Relaxed structures: P42/mnm MgF2(110) on R3m KNO3(11-20)

4 cells of MgF2(110) on 3 of KNO3(11-20), with [1-11] along [2-201]; the film is strained by +3.7% and −4.7% in the plane and −0.6% along its normal. The learned potential PET-MAD placed the film on the substrate, for up to three pairs of terminations. DFT then relaxed up to 6 Å on each side of the interface, with the rest of the substrate held and the rest of the film rigid, and the same atoms of each slab alone.

The interface (96 F, 21 K, 48 Mg, 21 N and 63 O atoms), relaxed in r2SCAN+rVV10:
249
Lattice="-2.9173 6.1993 0 -9.5925 -6.1993 0 0 0 51.2" pbc="T T F"
O -10.482 -1.62 6.602
O -6.312 -1.62 6.602
O -5.06 4.579 6.602
O -9.807 -3.498 7.455
O -5.637 -3.498 7.455
N -10.502 -2.465 7.525
N -6.332 -2.465 7.525
K -8.393 0.008 7.463
K -4.223 0.008 7.463
K -0.053 0.008 7.463
O -4.384 2.702 7.455
N -5.079 3.734 7.525
O -11.201 -2.249 8.549
O -7.031 -2.249 8.549
O -5.778 3.95 8.549
O -10.563 0.816 9.113
O -6.394 0.816 9.113
O -2.224 0.816 9.113
K -9.02 -3.166 10.195
O -9.131 -0.415 10.176
O -4.961 -0.415 10.176
O -0.791 -0.415 10.176
N -10.092 0.388 10.19
N -5.922 0.388 10.19
N -1.752 0.388 10.19
K -7.767 3.033 10.195
K -3.597 3.033 10.195
O -10.548 0.8 11.281
O -6.378 0.8 11.281
O -2.208 0.8 11.281
O -11.169 -2.277 11.853
O -6.999 -2.277 11.853
O -5.747 3.922 11.853
O -9.745 -3.523 12.945
O -5.576 -3.523 12.945
N -10.705 -2.703 12.945
N -6.535 -2.703 12.945
K -8.4 -0.068 12.945
K -4.23 -0.068 12.945
O -4.323 2.677 12.945
N -5.282 3.496 12.945
K -2.977 6.131 12.945
O -11.169 -2.277 14.037
O -6.999 -2.277 14.037
O -5.747 3.922 14.037
O -10.543 0.823 14.571
O -6.373 0.823 14.571
O -2.203 0.823 14.571
K -9.026 -3.168 15.663
O -9.119 -0.423 15.663
O -4.949 -0.423 15.663
O -0.779 -0.423 15.663
N -10.078 0.396 15.663
N -5.908 0.396 15.663
N -1.738 0.396 15.663
K -7.773 3.031 15.663
K -3.603 3.031 15.663
O -10.543 0.823 16.756
O -6.373 0.823 16.756
O -2.203 0.823 16.756
O -11.169 -2.277 17.289
O -6.999 -2.277 17.289
O -5.747 3.922 17.289
O -9.745 -3.523 18.381
O -5.576 -3.523 18.381
N -10.705 -2.703 18.381
N -6.535 -2.703 18.381
K -8.4 -0.068 18.381
K -4.23 -0.068 18.381
O -4.323 2.677 18.381
N -5.282 3.496 18.381
K -2.977 6.131 18.381
O -11.169 -2.277 19.474
O -6.999 -2.277 19.474
O -5.747 3.922 19.474
O -6.321 0.78 19.96
O -2.242 0.872 19.951
O -10.585 0.855 20.115
N -1.798 0.451 21.039
O -4.942 -0.483 21.061
O -0.884 -0.407 21.051
N -5.879 0.348 21.051
K -7.731 2.972 21.071
K -8.981 -3.141 21.199
O -9.159 -0.405 21.151
N -10.159 0.354 21.186
K -3.638 3.069 21.162
O -6.355 0.786 22.124
O -2.237 0.919 22.119
O -10.7 0.638 22.278
O -6.852 -2.505 22.823
O -5.729 4.025 22.774
O -10.82 -2.362 23.167
N -6.173 -2.844 23.835
K -8.206 -0.276 23.811
K -0.497 -0.255 23.799
O -8.263 2.444 23.761
K -4.373 -0.095 23.89
O -4.584 2.556 23.884
N -5.4 3.474 23.868
N -10.771 -2.401 24.414
O -6.336 -2.171 24.893
O -5.909 3.931 24.926
O -9.651 -2.458 24.987
O -2.262 3.84 25.051
F -5.973 0.67 25.812
F -2.782 0.692 25.803
F -9.296 -5.46 25.876
F -9.126 0.678 25.882
F -7.668 -3.576 27.036
Mg -6.069 -2.392 27.044
F -7.637 -1.192 27.031
F -4.458 -1.202 26.97
F -7.438 2.615 27.027
F -4.217 4.986 26.951
Mg -9.217 -2.401 27.142
Mg -10.654 0.722 27.097
Mg -7.526 0.716 27.066
Mg -4.388 0.704 27.054
Mg -1.268 0.693 27.102
F -4.266 2.597 27.052
Mg -5.827 3.778 27.052
F -10.772 -3.619 27.242
F -10.725 -1.176 27.213
Mg -2.683 3.794 27.157
F -9.3 -5.509 28.401
F -2.841 0.647 28.37
F -5.948 0.704 28.362
F -9.069 0.753 28.395
F -6.054 -2.377 29.028
F -5.842 3.827 29.029
F -9.167 -2.387 29.089
F -2.745 3.823 29.093
F -7.703 -4.274 30.347
Mg -7.612 -2.386 30.35
Mg -4.495 -2.385 30.327
F -7.531 -0.497 30.343
F -4.412 -0.501 30.344
Mg -9.078 0.713 30.345
Mg -5.953 0.712 30.335
Mg -2.829 0.713 30.34
F -7.49 1.929 30.337
F -4.372 1.925 30.329
F -1.249 1.925 30.333
Mg -9.291 -5.486 30.351
Mg -10.748 -2.385 30.356
F -10.661 -0.497 30.352
F -1.29 -0.497 30.355
Mg -4.294 3.815 30.36
F -9.186 -2.386 31.619
F -6.058 -2.386 31.619
F -5.848 3.813 31.619
F -2.721 3.813 31.619
F -9.291 -5.484 32.311
F -9.081 0.715 32.311
F -5.953 0.715 32.311
F -2.826 0.715 32.311
F -10.771 -3.595 33.577
F -7.644 -3.595 33.577
Mg -9.186 -2.385 33.577
Mg -6.058 -2.385 33.577
F -10.727 -1.176 33.577
F -7.6 -1.176 33.577
F -4.472 -1.176 33.577
Mg -10.645 0.714 33.577
Mg -7.517 0.714 33.577
Mg -4.39 0.714 33.577
Mg -1.262 0.714 33.577
F -7.434 2.604 33.577
F -4.306 2.604 33.577
Mg -5.848 3.814 33.577
Mg -2.72 3.814 33.577
F -4.262 5.024 33.577
F -9.291 -5.486 34.843
F -9.081 0.714 34.843
F -5.953 0.714 34.843
F -2.826 0.714 34.843
F -9.186 -2.385 35.535
F -6.058 -2.385 35.535
F -5.848 3.815 35.535
F -2.721 3.814 35.535
Mg -9.291 -5.485 36.801
F -7.705 -4.275 36.801
Mg -10.749 -2.386 36.801
Mg -7.622 -2.385 36.801
Mg -4.495 -2.385 36.801
F -10.666 -0.496 36.8
F -7.539 -0.496 36.8
F -4.411 -0.496 36.8
F -1.284 -0.496 36.8
Mg -9.081 0.714 36.801
Mg -5.953 0.714 36.801
Mg -2.826 0.714 36.801
F -7.495 1.924 36.801
F -4.367 1.924 36.801
F -1.24 1.924 36.801
Mg -4.285 3.814 36.801
F -9.186 -2.386 38.067
F -6.058 -2.386 38.067
F -5.848 3.813 38.067
F -2.721 3.813 38.067
F -9.291 -5.484 38.759
F -9.081 0.715 38.759
F -5.953 0.715 38.759
F -2.826 0.715 38.759
F -10.771 -3.599 40.034
F -7.644 -3.599 40.034
F -10.728 -1.168 40.043
F -7.601 -1.168 40.043
F -4.473 -1.168 40.043
Mg -10.645 0.716 39.985
Mg -7.517 0.716 39.985
Mg -4.39 0.716 39.985
Mg -1.262 0.716 39.985
F -7.434 2.6 40.034
F -4.306 2.6 40.034
F -4.263 5.031 40.043
Mg -9.186 -2.385 40.081
Mg -6.059 -2.385 40.081
Mg -5.849 3.814 40.081
Mg -2.721 3.814 40.081
F -9.291 -5.475 41.272
F -9.081 0.724 41.272
F -5.953 0.724 41.272
F -2.826 0.724 41.272
F -9.185 -2.395 42.047
F -6.058 -2.395 42.047
F -5.848 3.804 42.047
F -2.72 3.804 42.047
Mg -9.288 -5.482 43.169
Mg -9.078 0.717 43.169
Mg -5.951 0.717 43.169
Mg -2.823 0.717 43.169
F -7.702 -4.314 43.403
F -10.665 -0.457 43.376
F -7.538 -0.457 43.376
F -4.411 -0.457 43.376
F -1.283 -0.457 43.376
F -7.492 1.885 43.403
F -4.364 1.885 43.403
F -1.237 1.885 43.403
Mg -10.746 -2.384 43.468
Mg -7.619 -2.384 43.468
Mg -4.491 -2.384 43.468
Mg -4.281 3.815 43.468
F -9.182 -2.367 44.587
F -6.055 -2.367 44.587
F -5.845 3.833 44.587
F -2.717 3.833 44.587

The strained slab of P42/mnm MgF2(110) alone (96 F and 48 Mg atoms), relaxed in r2SCAN+rVV10:
144
Lattice="-2.9173 6.1993 0 -9.5925 -6.1993 0 0 0 32" pbc="T T F"
F -9.278 -5.274 6.61
F -9.068 0.923 6.609
F -5.94 0.925 6.611
F -2.813 0.925 6.611
F -10.721 -1.221 7.587
F -7.593 -1.221 7.588
F -4.466 -1.221 7.588
F -4.256 4.978 7.588
Mg -10.634 0.731 7.704
Mg -7.507 0.731 7.704
Mg -4.379 0.731 7.705
Mg -1.252 0.731 7.705
F -10.77 -3.554 8.021
F -7.642 -3.554 8.018
Mg -9.184 -2.371 8.001
Mg -6.056 -2.37 8.001
F -7.432 2.645 8.019
F -4.305 2.645 8.021
Mg -5.846 3.829 8.001
Mg -2.719 3.829 8.001
F -9.288 -5.627 9.123
F -9.079 0.574 9.123
F -5.951 0.574 9.124
F -2.824 0.573 9.124
F -9.188 -2.28 9.905
F -6.06 -2.28 9.905
F -5.85 3.919 9.905
F -2.723 3.919 9.905
Mg -9.296 -5.484 11.092
F -7.709 -4.252 11.073
Mg -9.086 0.715 11.092
Mg -5.958 0.715 11.092
Mg -2.831 0.715 11.092
F -7.499 1.947 11.072
F -4.371 1.947 11.073
F -1.244 1.947 11.072
Mg -10.752 -2.364 11.185
Mg -7.625 -2.363 11.185
Mg -4.497 -2.363 11.185
F -10.669 -0.479 11.199
F -7.542 -0.479 11.199
F -4.414 -0.479 11.2
F -1.286 -0.479 11.199
Mg -4.287 3.836 11.185
F -9.189 -2.385 12.417
F -6.061 -2.385 12.417
F -5.851 3.814 12.417
F -2.723 3.814 12.417
F -9.294 -5.483 13.109
F -9.084 0.716 13.109
F -5.956 0.716 13.109
F -2.829 0.716 13.109
F -10.774 -3.594 14.374
F -7.647 -3.594 14.374
Mg -9.188 -2.384 14.375
Mg -6.061 -2.384 14.375
F -10.73 -1.175 14.375
F -7.603 -1.175 14.375
F -4.475 -1.175 14.375
Mg -10.647 0.715 14.374
Mg -7.52 0.715 14.374
Mg -4.392 0.715 14.374
Mg -1.265 0.715 14.374
F -7.436 2.605 14.374
F -4.309 2.605 14.374
Mg -5.851 3.815 14.375
Mg -2.723 3.815 14.375
F -4.265 5.025 14.375
F -9.293 -5.484 15.641
F -9.083 0.715 15.641
F -5.956 0.715 15.641
F -2.829 0.715 15.641
F -9.189 -2.384 16.332
F -6.061 -2.384 16.332
F -5.851 3.816 16.332
F -2.724 3.816 16.332
Mg -9.293 -5.484 17.599
F -7.708 -4.274 17.599
Mg -10.752 -2.384 17.598
Mg -7.625 -2.384 17.598
Mg -4.497 -2.384 17.598
F -10.669 -0.495 17.598
F -7.542 -0.495 17.598
F -4.414 -0.495 17.598
F -1.287 -0.495 17.598
Mg -9.083 0.715 17.599
Mg -5.956 0.715 17.599
Mg -2.828 0.715 17.599
F -7.498 1.925 17.599
F -4.37 1.925 17.599
F -1.243 1.925 17.599
Mg -4.287 3.815 17.598
F -9.189 -2.385 18.864
F -6.061 -2.385 18.864
F -5.851 3.814 18.864
F -2.723 3.814 18.864
F -9.294 -5.483 19.556
F -9.084 0.716 19.556
F -5.956 0.716 19.556
F -2.829 0.716 19.556
F -10.774 -3.598 20.832
F -7.647 -3.598 20.832
F -10.731 -1.167 20.841
F -7.604 -1.167 20.841
F -4.476 -1.167 20.841
Mg -10.647 0.717 20.783
Mg -7.52 0.718 20.783
Mg -4.393 0.718 20.783
Mg -1.265 0.718 20.783
F -7.436 2.602 20.832
F -4.309 2.602 20.832
F -4.266 5.032 20.841
Mg -9.189 -2.384 20.879
Mg -6.062 -2.384 20.879
Mg -5.852 3.815 20.879
Mg -2.724 3.815 20.879
F -9.293 -5.474 22.07
F -9.083 0.725 22.07
F -5.956 0.725 22.07
F -2.829 0.725 22.07
F -9.188 -2.394 22.845
F -6.061 -2.394 22.845
F -5.851 3.805 22.845
F -2.723 3.805 22.845
Mg -9.291 -5.481 23.967
Mg -9.081 0.718 23.967
Mg -5.954 0.718 23.967
Mg -2.826 0.718 23.967
F -7.704 -4.313 24.201
F -10.668 -0.456 24.174
F -7.541 -0.455 24.174
F -4.413 -0.455 24.174
F -1.286 -0.456 24.174
F -7.494 1.886 24.201
F -4.367 1.886 24.201
F -1.239 1.886 24.201
Mg -10.749 -2.383 24.265
Mg -7.621 -2.383 24.265
Mg -4.494 -2.383 24.265
Mg -4.284 3.816 24.265
F -9.185 -2.366 25.385
F -6.058 -2.366 25.385
F -5.847 3.834 25.385
F -2.72 3.834 25.385
